Relaxed structures from a DFT study of the reaction O-MoCl4* + BEt3 → O-MoEtCl3* + BEt2Cl (ligand swap with a co-reactant; following O-H* + MoCl5 → O-MoCl4* + HCl; the grafted Mo is bonded to one O of the surface) on α-cristobalite SiO2(101) with 4.9 single silanols per nm²

They can include metastable forms and reference structures, such as a clean host or a free molecule. Learned potentials proposed many of the starting structures, and made any amorphous part.

A molecule (BC6H15), relaxed in r2SCAN+rVV10:
22
BC6H15
B 0.32 0.005 0.252
C -1.621 -1.318 1.106
C -0.447 -0.419 1.556
H -2.212 -1.655 1.959
H -2.294 -0.789 0.427
H -1.261 -2.207 0.582
H -0.853 0.431 2.111
H 0.185 -0.992 2.242
C -1.207 2.168 -0.041
C -0.145 1.231 -0.613
H -1.477 2.959 -0.743
H -0.856 2.649 0.874
H -2.122 1.629 0.212
H 0.746 1.803 -0.907
H -0.485 0.813 -1.574
C 2.037 -0.747 -1.651
C 1.529 -0.882 -0.216
H 2.323 0.281 -1.88
H 2.908 -1.378 -1.838
H 1.267 -1.033 -2.37
H 2.337 -0.617 0.488
H 1.328 -1.934 0.024

A slab (BC6Cl4H30MoO64Si32, net moment 1 μB), relaxed in r2SCAN+rVV10 with the first 40 atoms held:
138
Lattice="12.8567 0 0 -2.0524 12.6918 0 0 0 27.5" pbc="T T F"
H 7.08 2.814 6
H 3.353 5.987 6
H -0.375 9.16 6
H 8.755 12.333 6
H 1.73 0.184 6.474
H 10.859 3.357 6.474
H 7.132 6.53 6.474
H 3.405 9.703 6.474
O 5.86 1.102 7.332
O 2.133 4.275 7.332
O 11.262 7.448 7.332
O 7.535 10.621 7.332
Si 6.589 2.542 7.355
Si 2.862 5.715 7.355
Si -0.866 8.888 7.355
Si 8.264 12.061 7.355
Si 2.254 0.294 7.843
O 9.266 0.518 7.774
Si 11.383 3.467 7.843
O 5.539 3.691 7.774
Si 7.656 6.64 7.843
O 1.812 6.864 7.774
Si 3.929 9.813 7.843
O 10.942 10.037 7.774
O 0 2.816 7.898
O 9.129 5.989 7.898
O 5.402 9.162 7.898
O 1.675 12.335 7.898
Si 5.232 0.017 8.345
O 2.383 1.84 8.29
Si 1.505 3.19 8.345
O 11.512 5.013 8.29
Si 10.634 6.363 8.345
O 7.785 8.186 8.29
Si 6.907 9.536 8.345
O 4.058 11.358 8.29
O 7.806 2.577 8.414
O 4.078 5.75 8.414
O 0.351 8.923 8.414
O 9.48 12.096 8.414
Si 1.648 8.063 8.849
Si 10.776 11.24 8.843
Si 9.108 1.718 8.856
O 10.408 2.675 8.862
Si 5.377 4.893 8.857
O 6.68 5.847 8.863
O 2.949 9.022 8.867
O -0.77 12.186 8.867
O 5.253 0.643 9.839
O 1.546 3.832 9.819
O 10.641 7.003 9.826
O 6.953 10.159 9.828
O 1.429 7.491 10.344
O 10.538 10.669 10.331
O 8.941 1.137 10.354
O 5.184 4.333 10.361
O 0.141 2.121 11.226
Si 4.646 0.399 11.31
Si 0.891 3.555 11.26
O 9.258 5.324 11.287
Si 10.017 6.752 11.294
O 5.502 8.501 11.266
Si 6.315 9.902 11.282
O 1.819 11.654 11.277
O -0.148 4.74 11.597
O 5.3 11.116 11.606
O 3.612 1.57 11.698
O 8.997 7.944 11.665
Si 11.068 10.849 11.842
Si 9.446 1.34 11.883
Si 5.697 4.518 11.89
Si 1.957 7.618 11.867
O -0.313 10.177 11.944
O 3.439 7.022 12.013
O 10.924 0.724 12.105
O 7.167 3.888 12.073
Si 1.209 10.541 12.249
O 9.553 2.901 12.266
O 5.807 6.074 12.311
O 2.066 9.191 12.295
O -1.597 12.399 12.254
O 5.813 0.379 12.425
Si 12.471 1.089 12.367
O 2.059 3.586 12.375
Si 8.702 4.27 12.394
O 11.219 6.778 12.375
Si 4.96 7.444 12.376
O 7.468 9.908 12.408
Si -0.362 5.864 12.747
O 8.406 0.55 12.837
Si 3.375 2.75 12.796
O 4.665 3.718 12.848
O 0.945 6.821 12.835
Si 8.803 9.08 12.813
O 10.067 10.089 12.837
Si 5.103 12.221 12.767
O -0.164 1.765 13.83
O 1.302 11.227 13.778
O 8.807 4.904 13.88
O 5.141 8.057 13.864
H 4.996 8.997 14.027
O 4.911 11.374 14.139
H 0.732 1.73 14.192
O 2.976 2.135 14.242
O -0.731 5.147 14.153
H 9.684 5.069 14.248
H -0.344 4.288 14.349
O 8.694 8.462 14.296
H 7.983 7.843 14.483
H 3.62 1.655 14.782
H 4.496 11.805 14.898
Cl -0.357 9.254 15.266
Mo 1.125 10.982 15.544
H 11.082 6.541 15.949
Cl 4.705 0.063 16.023
H 0.952 6.541 16.121
H 9.739 7.462 16.617
Cl 2.532 9.606 16.621
Cl -0.44 12.147 16.655
H 0.148 5.202 16.917
C 10.597 6.839 16.885
H 9.37 5.024 16.992
C 0.8 6.06 17.091
H 1.767 5.68 17.426
C 10.097 5.568 17.6
H 10.918 4.884 17.824
B 11.608 7.607 17.816
H 10.738 9.584 17.802
C 0.188 7.035 18.096
H 0.892 7.847 18.31
H 9.61 5.808 18.548
C 11.094 8.886 18.575
H 0.08 9.954 19.028
H 0.079 6.535 19.075
H 10.164 8.606 19.093
C -0.82 9.601 19.54
H -1.287 10.471 20.007
H -0.488 8.936 20.339

A slab (BC6Cl4H30MoO64Si32, net moment 1 μB), relaxed in r2SCAN+rVV10 with the first 40 atoms held:
138
Lattice="12.8567 0 0 -2.0524 12.6918 0 0 0 27.5" pbc="T T F"
H 7.08 2.814 6
H 3.353 5.987 6
H -0.375 9.16 6
H 8.755 12.333 6
H 1.73 0.184 6.474
H 10.859 3.357 6.474
H 7.132 6.53 6.474
H 3.405 9.703 6.474
O 5.86 1.102 7.332
O 2.133 4.275 7.332
O 11.262 7.448 7.332
O 7.535 10.621 7.332
Si 6.589 2.542 7.355
Si 2.862 5.715 7.355
Si -0.866 8.888 7.355
Si 8.264 12.061 7.355
Si 2.254 0.294 7.843
O 9.266 0.518 7.774
Si 11.383 3.467 7.843
O 5.539 3.691 7.774
Si 7.656 6.64 7.843
O 1.812 6.864 7.774
Si 3.929 9.813 7.843
O 10.942 10.037 7.774
O 0 2.816 7.898
O 9.129 5.989 7.898
O 5.402 9.162 7.898
O 1.675 12.335 7.898
Si 5.232 0.017 8.345
O 2.383 1.84 8.29
Si 1.505 3.19 8.345
O 11.512 5.013 8.29
Si 10.634 6.363 8.345
O 7.785 8.186 8.29
Si 6.907 9.536 8.345
O 4.058 11.358 8.29
O 7.806 2.577 8.414
O 4.078 5.75 8.414
O 0.351 8.923 8.414
O 9.48 12.096 8.414
Si 1.648 8.063 8.848
Si 10.776 11.24 8.845
Si 9.108 1.718 8.855
O 10.408 2.676 8.863
Si 5.377 4.893 8.856
O 6.68 5.847 8.863
O 2.949 9.023 8.867
O -0.77 12.186 8.866
O 5.25 0.639 9.84
O 1.529 3.835 9.819
O 10.648 7.005 9.825
O 6.958 10.161 9.826
O 1.432 7.487 10.342
O 10.549 10.673 10.338
O 8.941 1.135 10.351
O 5.18 4.335 10.359
O 0.143 2.12 11.238
Si 4.638 0.402 11.311
Si 0.886 3.56 11.268
O 9.262 5.325 11.281
Si 10.018 6.755 11.289
O 5.49 8.504 11.251
Si 6.307 9.903 11.273
O 1.796 11.666 11.283
O -0.155 4.737 11.628
O 8.994 7.948 11.647
O 5.295 11.121 11.586
O 3.614 1.584 11.693
Si 9.441 1.34 11.881
Si 5.699 4.524 11.886
Si 1.958 7.622 11.864
Si 11.062 10.848 11.857
O 3.438 7.023 12.022
O -0.318 10.18 11.983
O 10.919 0.725 12.107
O 7.168 3.89 12.06
O 9.553 2.901 12.259
O 5.812 6.081 12.303
O 2.07 9.198 12.279
Si 1.209 10.543 12.26
O -1.607 12.398 12.274
O 5.803 0.372 12.427
Si 12.464 1.09 12.377
O 2.064 3.598 12.37
Si 8.703 4.27 12.385
O 11.214 6.785 12.377
Si 4.961 7.449 12.369
O 7.452 9.9 12.407
O 8.391 0.556 12.829
Si 3.38 2.762 12.792
O 4.67 3.729 12.849
Si -0.365 5.878 12.764
O 0.94 6.838 12.835
Si 8.789 9.072 12.805
O 10.052 10.084 12.841
Si 5.097 12.218 12.757
O -0.175 1.773 13.84
O 1.337 11.214 13.793
O 8.804 4.898 13.872
O 5.156 8.072 13.852
H 5.016 9.014 14.009
O 4.915 11.346 14.114
H 0.721 1.731 14.205
O 2.981 2.147 14.238
H 9.68 5.084 14.23
O -0.722 5.192 14.19
O 8.67 8.43 14.278
H -0.381 4.31 14.365
H 7.889 7.905 14.476
H 7.845 11.57 14.493
H 3.638 1.695 14.788
H 4.552 11.778 14.898
H 10.788 0.27 15.101
Cl -0.465 9.473 15.429
C 8.173 12.075 15.404
Mo 1.114 11.123 15.565
H 9.885 10.797 15.733
H 7.274 12.428 15.917
Cl 4.791 0.136 15.973
C 9.009 11.161 16.294
H 8.469 10.225 16.498
Cl -0.397 12.497 16.512
Cl 2.41 9.76 16.792
H 11.66 1.166 17.113
B 9.593 11.723 17.637
C 11.468 0.551 18.003
H 10.381 0.675 18.145
H 10.626 9.814 18.147
C 10.246 10.709 18.649
H 0.439 1.051 19.071
H 8.322 9.789 19.148
C 12.214 1.108 19.212
H -1.779 11.15 19.208
H 11.966 2.155 19.403
C 9.153 10.285 19.654
H 11.984 0.547 20.12
H 8.743 11.145 20.188
H 9.545 9.591 20.401

A slab (BC6Cl4H30MoO64Si32, net moment 1 μB), relaxed in r2SCAN+rVV10 with the first 40 atoms held:
138
Lattice="12.8567 0 0 -2.0524 12.6918 0 0 0 27.5" pbc="T T F"
H 7.08 2.814 6
H 3.353 5.987 6
H -0.375 9.16 6
H 8.755 12.333 6
H 1.73 0.184 6.474
H 10.859 3.357 6.474
H 7.132 6.53 6.474
H 3.405 9.703 6.474
O 5.86 1.102 7.332
O 2.133 4.275 7.332
O 11.262 7.448 7.332
O 7.535 10.621 7.332
Si 6.589 2.542 7.355
Si 2.862 5.715 7.355
Si -0.866 8.888 7.355
Si 8.264 12.061 7.355
Si 2.254 0.294 7.843
O 9.266 0.518 7.774
Si 11.383 3.467 7.843
O 5.539 3.691 7.774
Si 7.656 6.64 7.843
O 1.812 6.864 7.774
Si 3.929 9.813 7.843
O 10.942 10.037 7.774
O 0 2.816 7.898
O 9.129 5.989 7.898
O 5.402 9.162 7.898
O 1.675 12.335 7.898
Si 5.232 0.017 8.345
O 2.383 1.84 8.29
Si 1.505 3.19 8.345
O 11.512 5.013 8.29
Si 10.634 6.363 8.345
O 7.785 8.186 8.29
Si 6.907 9.536 8.345
O 4.058 11.358 8.29
O 7.806 2.577 8.414
O 4.078 5.75 8.414
O 0.351 8.923 8.414
O 9.48 12.096 8.414
Si 1.65 8.064 8.848
Si 10.776 11.239 8.845
Si 9.109 1.719 8.851
O 10.407 2.678 8.861
Si 5.379 4.89 8.856
O 6.678 5.849 8.862
O 2.949 9.025 8.867
O -0.771 12.186 8.867
O 5.245 0.65 9.835
O 1.536 3.841 9.816
O 10.646 7.017 9.821
O 6.914 10.172 9.826
O 8.954 1.123 10.341
O 5.206 4.299 10.349
O 1.45 7.485 10.343
O 10.55 10.659 10.334
Si 4.643 0.444 11.313
O 0.148 2.15 11.257
Si 0.887 3.588 11.266
O 9.217 5.372 11.269
Si 10.003 6.784 11.28
O 5.516 8.542 11.333
Si 6.294 9.959 11.299
O 1.81 11.702 11.318
O -0.154 4.776 11.596
O 5.293 11.178 11.639
O 3.608 1.624 11.68
O 9.006 7.994 11.651
Si 11.083 10.854 11.845
Si 9.468 1.365 11.861
Si 5.721 4.521 11.874
Si 1.978 7.637 11.865
O 3.451 7.032 12.046
O -0.298 10.188 11.971
O 10.935 0.732 12.108
O 7.186 3.888 12.103
O 9.602 2.938 12.182
O 5.847 6.088 12.219
O -1.587 12.408 12.23
O 2.086 9.214 12.262
Si 1.225 10.557 12.266
O 5.814 0.456 12.42
Si 12.481 1.095 12.378
O 2.064 3.647 12.37
Si 8.728 4.282 12.372
O 11.195 6.798 12.376
Si 4.978 7.438 12.397
O 7.489 10.004 12.383
Si -0.366 5.908 12.736
O 8.41 0.633 12.832
Si 3.376 2.798 12.784
O 4.673 3.758 12.847
O 0.944 6.855 12.828
Si 8.782 9.131 12.787
Si 5.104 12.304 12.788
O 10.087 10.092 12.854
O 1.334 11.198 13.817
O -0.156 1.723 13.859
O 8.926 4.883 13.865
O 5.035 8 13.908
H 0.754 1.75 14.186
O 2.961 2.18 14.226
H 9.83 4.879 14.208
O -0.753 5.223 14.157
O 8.404 8.504 14.228
O 4.927 11.535 14.194
H 5.881 8.286 14.269
H -0.166 4.568 14.545
H 9 7.908 14.689
H 3.591 1.679 14.763
H 4.529 12.003 14.937
Cl 0.023 9.007 15.354
Mo 1.29 10.923 15.584
H 1.283 5.894 15.882
Cl 4.658 0.163 16.042
H 11.559 6.248 16.246
H 10.134 8.352 16.504
H 9.166 6.864 16.599
Cl 2.864 9.729 16.639
Cl -0.374 11.882 16.745
H 0.528 4.698 16.944
C 1.29 5.481 16.894
H 2.26 5.003 17.044
C 9.961 7.441 17.084
C 11.248 6.63 17.223
H 11.049 5.712 17.801
C 1.027 6.584 17.919
B -0.374 7.301 17.93
H 1.821 7.339 17.865
H 9.569 7.762 18.051
H -1.273 9.284 18.391
C -0.557 8.581 18.83
H 1.137 6.174 18.938
H 0.382 9.126 18.976
H 10.822 7.597 20.118
C -1.091 8.139 20.209
H -0.383 7.478 20.714
H -1.264 8.995 20.863

A slab (BC6Cl4H30MoO64Si32, net moment 1 μB), relaxed in r2SCAN+rVV10 with the first 40 atoms held:
138
Lattice="12.8567 0 0 -2.0524 12.6918 0 0 0 27.5" pbc="T T F"
H 7.08 2.814 6
H 3.353 5.987 6
H -0.375 9.16 6
H 8.755 12.333 6
H 1.73 0.184 6.474
H 10.859 3.357 6.474
H 7.132 6.53 6.474
H 3.405 9.703 6.474
O 5.86 1.102 7.332
O 2.133 4.275 7.332
O 11.262 7.448 7.332
O 7.535 10.621 7.332
Si 6.589 2.542 7.355
Si 2.862 5.715 7.355
Si -0.866 8.888 7.355
Si 8.264 12.061 7.355
Si 2.254 0.294 7.843
O 9.266 0.518 7.774
Si 11.383 3.467 7.843
O 5.539 3.691 7.774
Si 7.656 6.64 7.843
O 1.812 6.864 7.774
Si 3.929 9.813 7.843
O 10.942 10.037 7.774
O 0 2.816 7.898
O 9.129 5.989 7.898
O 5.402 9.162 7.898
O 1.675 12.335 7.898
Si 5.232 0.017 8.345
O 2.383 1.84 8.29
Si 1.505 3.19 8.345
O 11.512 5.013 8.29
Si 10.634 6.363 8.345
O 7.785 8.186 8.29
Si 6.907 9.536 8.345
O 4.058 11.358 8.29
O 7.806 2.577 8.414
O 4.078 5.75 8.414
O 0.351 8.923 8.414
O 9.48 12.096 8.414
Si 1.648 8.063 8.848
Si 10.776 11.241 8.842
Si 9.107 1.719 8.856
O 10.408 2.675 8.862
Si 5.376 4.892 8.856
O 6.68 5.845 8.864
O 2.949 9.023 8.867
O -0.769 12.186 8.867
O 5.256 0.64 9.84
O 1.547 3.835 9.817
O 10.646 6.994 9.832
O 6.953 10.158 9.829
O 1.431 7.487 10.341
O 10.539 10.672 10.331
O 8.942 1.14 10.356
O 5.169 4.331 10.356
O 0.15 2.114 11.218
Si 4.652 0.394 11.312
Si 0.896 3.551 11.26
O 9.268 5.313 11.296
Si 10.029 6.74 11.303
O 5.512 8.488 11.261
Si 6.318 9.893 11.283
O 1.825 11.65 11.282
O -0.147 4.729 11.606
O 5.299 11.101 11.613
O 3.616 1.564 11.698
O 9.009 7.933 11.677
Si 11.073 10.849 11.841
Si 9.449 1.335 11.886
Si 5.696 4.507 11.881
Si 1.964 7.613 11.862
O -0.308 10.174 11.938
O 7.165 3.867 12.031
O 3.446 7.015 12.006
O 10.929 0.723 12.101
Si 1.214 10.532 12.248
O 9.552 2.893 12.283
O 5.814 6.06 12.308
O 2.073 9.185 12.288
O -1.591 12.397 12.259
O 5.82 0.375 12.425
Si 12.476 1.087 12.362
O 2.066 3.58 12.371
Si 8.69 4.258 12.389
O 11.225 6.759 12.392
Si 4.968 7.432 12.371
O 7.471 9.898 12.408
O 8.414 0.535 12.836
Si 3.38 2.743 12.795
O 4.672 3.709 12.848
Si -0.347 5.852 12.761
O 0.952 6.82 12.832
Si 8.809 9.078 12.814
O 10.07 10.091 12.833
Si 5.106 12.212 12.771
O -0.164 1.776 13.822
O 1.304 11.207 13.782
O 8.734 4.891 13.876
O 5.149 8.045 13.859
H 5 8.984 14.023
O 4.91 11.373 14.146
H 0.731 1.738 14.188
O 2.977 2.128 14.24
O -0.663 5.134 14.179
H -0.385 4.219 14.294
H 9.576 5.08 14.305
O 8.711 8.477 14.304
H 7.997 7.871 14.523
H 3.618 1.645 14.781
H 4.475 11.802 14.895
Cl -0.439 9.29 15.252
Mo 1.073 10.988 15.545
H 10.267 6.812 15.57
Cl 4.685 0.042 16.03
H 7.93 6.09 16.162
H 10.314 5.334 16.489
H 0.003 6.094 16.563
C 10.057 6.398 16.573
Cl -0.495 12.217 16.581
Cl 2.405 9.606 16.705
C 8.575 6.58 16.896
H 8.305 7.637 16.934
C -0.272 6.576 17.506
B 11.121 7.143 17.462
H 10.136 9.068 17.648
H 0.479 7.344 17.715
H 8.33 6.153 17.872
C 10.682 8.387 18.317
H 11.922 4.71 18.446
H -0.336 9.543 18.409
C -0.229 5.523 18.634
H 0.765 5.081 18.727
H 9.897 8.044 19.008
C -1.098 9.149 19.085
H -0.485 5.958 19.603
H -1.508 9.994 19.642
H -0.582 8.503 19.799

A slab (Cl4H15MoO64Si32, net moment 1 μB), relaxed in r2SCAN+rVV10 with the first 40 atoms held:
116
Lattice="12.8567 0 0 -2.0524 12.6918 0 0 0 27.5" pbc="T T F"
H 7.08 2.814 6
H 3.353 5.987 6
H -0.375 9.16 6
H 8.755 12.333 6
H 1.73 0.184 6.474
H 10.859 3.357 6.474
H 7.132 6.53 6.474
H 3.405 9.703 6.474
O 5.86 1.102 7.332
O 2.133 4.275 7.332
O 11.262 7.448 7.332
O 7.535 10.621 7.332
Si 6.589 2.542 7.355
Si 2.862 5.715 7.355
Si -0.866 8.888 7.355
Si 8.264 12.061 7.355
Si 2.254 0.294 7.843
O 9.266 0.518 7.774
Si 11.383 3.467 7.843
O 5.539 3.691 7.774
Si 7.656 6.64 7.843
O 1.812 6.864 7.774
Si 3.929 9.813 7.843
O 10.942 10.037 7.774
O 0 2.816 7.898
O 9.129 5.989 7.898
O 5.402 9.162 7.898
O 1.675 12.335 7.898
Si 5.232 0.017 8.345
O 2.383 1.84 8.29
Si 1.505 3.19 8.345
O 11.512 5.013 8.29
Si 10.634 6.363 8.345
O 7.785 8.186 8.29
Si 6.907 9.536 8.345
O 4.058 11.358 8.29
O 7.806 2.577 8.414
O 4.078 5.75 8.414
O 0.351 8.923 8.414
O 9.48 12.096 8.414
Si 1.648 8.063 8.849
Si 10.776 11.24 8.843
Si 9.108 1.718 8.855
O 10.408 2.675 8.863
Si 5.377 4.893 8.857
O 6.68 5.847 8.864
O 2.949 9.022 8.867
O -0.77 12.186 8.867
O 5.255 0.64 9.839
O 1.534 3.836 9.819
O 10.646 7.005 9.825
O 6.956 10.159 9.828
O 1.431 7.489 10.343
O 10.539 10.668 10.331
O 8.941 1.133 10.351
O 5.181 4.333 10.36
O 0.148 2.115 11.229
Si 4.65 0.396 11.311
Si 0.892 3.554 11.267
O 9.265 5.32 11.279
Si 10.021 6.75 11.292
O 5.505 8.496 11.259
Si 6.317 9.898 11.281
O 1.817 11.655 11.279
O -0.151 4.729 11.631
O 5.301 11.111 11.604
O 3.618 1.57 11.696
O 8.998 7.94 11.662
Si 11.069 10.843 11.844
Si 9.449 1.335 11.88
Si 5.701 4.516 11.887
Si 1.961 7.619 11.865
O -0.311 10.172 11.947
O 3.442 7.021 12.014
O 10.926 0.719 12.102
O 7.171 3.884 12.06
Si 1.21 10.538 12.249
O 9.557 2.896 12.259
O 5.812 6.071 12.308
O 2.072 9.192 12.289
O -1.596 12.392 12.257
O 5.816 0.373 12.426
Si 12.473 1.083 12.368
O 2.069 3.586 12.371
Si 8.706 4.265 12.383
O 11.22 6.777 12.376
Si 4.965 7.442 12.371
O 7.467 9.902 12.409
O 8.409 0.546 12.834
Si 3.383 2.748 12.795
O 4.673 3.715 12.849
Si -0.36 5.871 12.765
O 0.947 6.827 12.835
Si 8.802 9.073 12.812
O 10.068 10.081 12.837
Si 5.107 12.216 12.766
O -0.168 1.76 13.832
O 1.306 11.219 13.78
O 8.81 4.897 13.869
O 5.153 8.058 13.858
H 4.999 8.997 14.02
O 4.919 11.367 14.138
H 0.728 1.728 14.194
O 2.982 2.133 14.24
H 9.688 5.075 14.227
O -0.72 5.186 14.192
O 8.691 8.449 14.293
H -0.377 4.304 14.369
H 7.938 7.886 14.491
H 3.627 1.655 14.781
H 4.501 11.797 14.896
Cl -0.362 9.289 15.341
Mo 1.134 11.006 15.549
Cl 4.735 0.079 16.007
Cl 2.542 9.639 16.642
Cl -0.413 12.228 16.627

A slab (C2Cl3H20MoO64Si32, net moment 1 μB), relaxed in r2SCAN+rVV10 with the first 40 atoms held:
122
Lattice="12.8567 0 0 -2.0524 12.6918 0 0 0 27.5" pbc="T T F"
H 7.08 2.814 6
H 3.353 5.987 6
H -0.375 9.16 6
H 8.755 12.333 6
H 1.73 0.184 6.474
H 10.859 3.357 6.474
H 7.132 6.53 6.474
H 3.405 9.703 6.474
O 5.86 1.102 7.332
O 2.133 4.275 7.332
O 11.262 7.448 7.332
O 7.535 10.621 7.332
Si 6.589 2.542 7.355
Si 2.862 5.715 7.355
Si -0.866 8.888 7.355
Si 8.264 12.061 7.355
Si 2.254 0.294 7.843
O 9.266 0.518 7.774
Si 11.383 3.467 7.843
O 5.539 3.691 7.774
Si 7.656 6.64 7.843
O 1.812 6.864 7.774
Si 3.929 9.813 7.843
O 10.942 10.037 7.774
O 0 2.816 7.898
O 9.129 5.989 7.898
O 5.402 9.162 7.898
O 1.675 12.335 7.898
Si 5.232 0.017 8.345
O 2.383 1.84 8.29
Si 1.505 3.19 8.345
O 11.512 5.013 8.29
Si 10.634 6.363 8.345
O 7.785 8.186 8.29
Si 6.907 9.536 8.345
O 4.058 11.358 8.29
O 7.806 2.577 8.414
O 4.078 5.75 8.414
O 0.351 8.923 8.414
O 9.48 12.096 8.414
Si 1.649 8.063 8.848
Si 10.775 11.24 8.842
Si 9.107 1.718 8.852
O 10.408 2.675 8.863
Si 5.378 4.893 8.854
O 6.68 5.848 8.863
O 2.949 9.023 8.867
O -0.77 12.185 8.867
O 5.25 0.629 9.845
O 1.542 3.831 9.823
O 10.654 7.008 9.825
O 6.95 10.165 9.827
O 8.929 1.132 10.345
O 1.444 7.478 10.34
O 10.532 10.669 10.33
O 5.191 4.325 10.353
O 0.162 2.117 11.242
Si 4.653 0.4 11.324
Si 0.914 3.549 11.278
O 9.281 5.326 11.281
Si 10.037 6.754 11.293
O 5.504 8.516 11.27
Si 6.32 9.915 11.286
O 1.814 11.665 11.322
O -0.13 4.728 11.638
O 5.314 11.131 11.622
O 3.635 1.588 11.704
O 9.016 7.945 11.668
Si 11.084 10.841 11.833
Si 9.463 1.336 11.862
Si 5.727 4.519 11.872
Si 1.981 7.622 11.858
O -0.305 10.156 11.925
O 7.194 3.879 12.046
O 3.461 7.019 12.019
O 10.936 0.701 12.051
O 9.591 2.899 12.235
O 5.849 6.08 12.271
O 2.085 9.192 12.275
Si 1.209 10.533 12.281
O -1.584 12.387 12.259
O 5.83 0.396 12.431
Si 12.474 1.072 12.36
O 2.09 3.59 12.382
Si 8.728 4.258 12.374
O 11.238 6.779 12.379
Si 4.987 7.437 12.368
O 7.486 9.916 12.4
O 8.427 0.572 12.838
Si 3.413 2.765 12.806
O 4.699 3.741 12.846
Si -0.339 5.873 12.762
O 0.963 6.838 12.837
Si 8.813 9.084 12.808
O 10.092 10.077 12.843
Si 5.121 12.245 12.777
O -0.209 1.748 13.828
O 1.272 11.144 13.816
O 8.831 4.872 13.869
O 5.205 8.019 13.865
H 4.918 8.914 14.086
H 9.711 5.04 14.224
O -0.689 5.205 14.202
O 4.948 11.413 14.156
H 0.589 1.526 14.324
O 3.057 2.168 14.265
O 8.69 8.467 14.294
H -0.331 4.33 14.384
H 7.888 7.977 14.502
H 0.3 8.532 14.73
H -1.074 9.684 14.724
H 3.714 1.737 14.822
H 4.572 11.821 14.943
C -0.486 8.992 15.334
H -1.178 8.184 15.598
Mo 1.236 11.081 15.624
Cl 2.927 9.572 16.048
Cl -0.553 12.467 16.093
Cl 4.693 0.053 16.395
C 0.043 9.627 16.615
H 0.641 8.938 17.204
H -0.747 10.081 17.208

A slab (C2Cl3H20MoO64Si32, net moment 1 μB), relaxed in r2SCAN+rVV10 with the first 40 atoms held:
122
Lattice="12.8567 0 0 -2.0524 12.6918 0 0 0 27.5" pbc="T T F"
H 7.08 2.814 6
H 3.353 5.987 6
H -0.375 9.16 6
H 8.755 12.333 6
H 1.73 0.184 6.474
H 10.859 3.357 6.474
H 7.132 6.53 6.474
H 3.405 9.703 6.474
O 5.86 1.102 7.332
O 2.133 4.275 7.332
O 11.262 7.448 7.332
O 7.535 10.621 7.332
Si 6.589 2.542 7.355
Si 2.862 5.715 7.355
Si -0.866 8.888 7.355
Si 8.264 12.061 7.355
Si 2.254 0.294 7.843
O 9.266 0.518 7.774
Si 11.383 3.467 7.843
O 5.539 3.691 7.774
Si 7.656 6.64 7.843
O 1.812 6.864 7.774
Si 3.929 9.813 7.843
O 10.942 10.037 7.774
O 0 2.816 7.898
O 9.129 5.989 7.898
O 5.402 9.162 7.898
O 1.675 12.335 7.898
Si 5.232 0.017 8.345
O 2.383 1.84 8.29
Si 1.505 3.19 8.345
O 11.512 5.013 8.29
Si 10.634 6.363 8.345
O 7.785 8.186 8.29
Si 6.907 9.536 8.345
O 4.058 11.358 8.29
O 7.806 2.577 8.414
O 4.078 5.75 8.414
O 0.351 8.923 8.414
O 9.48 12.096 8.414
Si 1.647 8.061 8.842
Si 9.107 1.719 8.856
O 10.408 2.675 8.863
Si 5.376 4.893 8.858
O 6.68 5.846 8.863
O 2.949 9.02 8.867
Si 10.784 11.24 8.852
O -0.773 12.196 8.863
O 5.23 0.646 9.836
O 1.521 3.866 9.802
O 10.633 7.01 9.823
O 6.948 10.157 9.832
O 1.413 7.437 10.309
O 8.934 1.147 10.358
O 5.18 4.341 10.365
O 10.635 10.668 10.356
O 0.097 2.182 11.213
Si 0.843 3.619 11.236
Si 4.601 0.46 11.307
O 9.186 5.369 11.269
Si 9.972 6.786 11.277
O 5.475 8.525 11.268
Si 6.282 9.928 11.282
O 1.735 11.745 11.342
O -0.206 4.796 11.571
O 8.97 8.005 11.623
O 5.279 11.163 11.574
O 3.602 1.674 11.656
Si 1.919 7.635 11.829
Si 9.416 1.372 11.892
Si 5.662 4.56 11.9
Si 11.089 10.906 11.893
O 3.389 7.012 12.023
O 10.896 0.781 12.146
O 7.124 3.925 12.126
O 2.066 9.222 12.128
O -0.304 10.275 12.195
O -1.627 12.473 12.247
O 9.505 2.939 12.258
O 2.016 3.682 12.341
O 5.787 6.124 12.286
Si 1.262 10.586 12.348
O 5.781 0.44 12.409
Si 12.445 1.159 12.369
Si 8.665 4.313 12.391
O 11.147 6.803 12.387
Si 4.902 7.474 12.361
O 7.422 9.938 12.428
Si -0.412 5.909 12.734
Si 5.053 12.268 12.736
O 8.378 0.567 12.841
Si 3.32 2.829 12.767
O 0.877 6.887 12.806
Si 8.781 9.122 12.791
O 10.018 10.163 12.836
O 4.607 3.799 12.865
O -0.162 1.852 13.822
O 5.037 8.197 13.808
O 8.833 4.971 13.865
O 1.634 11.093 13.887
H 0.761 1.871 14.123
O -0.749 5.184 14.149
O 4.729 11.498 14.142
O 2.85 2.192 14.18
H 9.733 5.066 14.203
H -0.404 4.297 14.295
O 8.703 8.461 14.26
H 8.207 7.645 14.372
H 4.297 8.112 14.428
H 5.328 10.784 14.391
H 3.447 1.65 14.723
Cl 2.197 8.517 15.3
H -0.646 9.834 15.252
H -0.763 11.599 15.35
Mo 2.332 10.857 15.562
C -0.638 10.685 15.933
Cl 4.565 0.452 16.049
H -1.506 10.59 16.591
C 0.633 10.725 16.782
Cl 4.076 10.48 16.971
H 0.753 9.802 17.355
H 0.645 11.586 17.452
